Relaxed crystal structures

Ca4NiO5 (R-3m), relaxed in r2SCAN+U:
{"group": "R-3m", "cell": {"a": 3.316, "c": 39.884}, "sites": [["Ni", "3a", 0, 0, 0], ["Ca", "6c", 0, 0, 0.2018], ["Ca", "6c", 0, 0, 0.3946], ["O", "6c", 0, 0, 0.0964], ["O", "6c", 0, 0, 0.3061], ["O", "3b", 0, 0, 0.5]]}

Ca4NiO5 (R-3m), relaxed in r2SCAN:
{"group": "R-3m", "cell": {"a": 3.316, "c": 39.734}, "sites": [["Ni", "3a", 0, 0, 0], ["Ca", "6c", 0, 0, 0.2019], ["Ca", "6c", 0, 0, 0.3942], ["O", "6c", 0, 0, 0.0961], ["O", "6c", 0, 0, 0.3065], ["O", "3b", 0, 0, 0.5]]}

Ca4NiO5 (C2/m), relaxed in r2SCAN+U:
{"group": "C2/m", "cell": {"a": 10.915, "b": 3.311, "c": 8.074, "beta": 119.06}, "sites": [["Ni", "2a", 0, 0, 0], ["Ca", "4i", 0.202, 0, 0.8053], ["Ca", "4i", 0.402, 0, 0.6098], ["O", "2c", 0, 0, 0.5], ["O", "4i", 0.1958, 0, 0.2887], ["O", "4i", 0.4081, 0, 0.0901]]}

Ca4NiO5 (Immm), relaxed in r2SCAN+U:
{"group": "Immm", "cell": {"a": 3.6, "b": 3.321, "c": 21.5}, "sites": [["Ni", "2a", 0, 0, 0], ["O", "2b", 0.5, 0, 0], ["O", "4i", 0, 0, 0.0884], ["Ca", "4i", 0, 0, 0.1954], ["O", "4i", 0, 0, 0.3054], ["Ca", "4i", 0, 0, 0.4169]]}
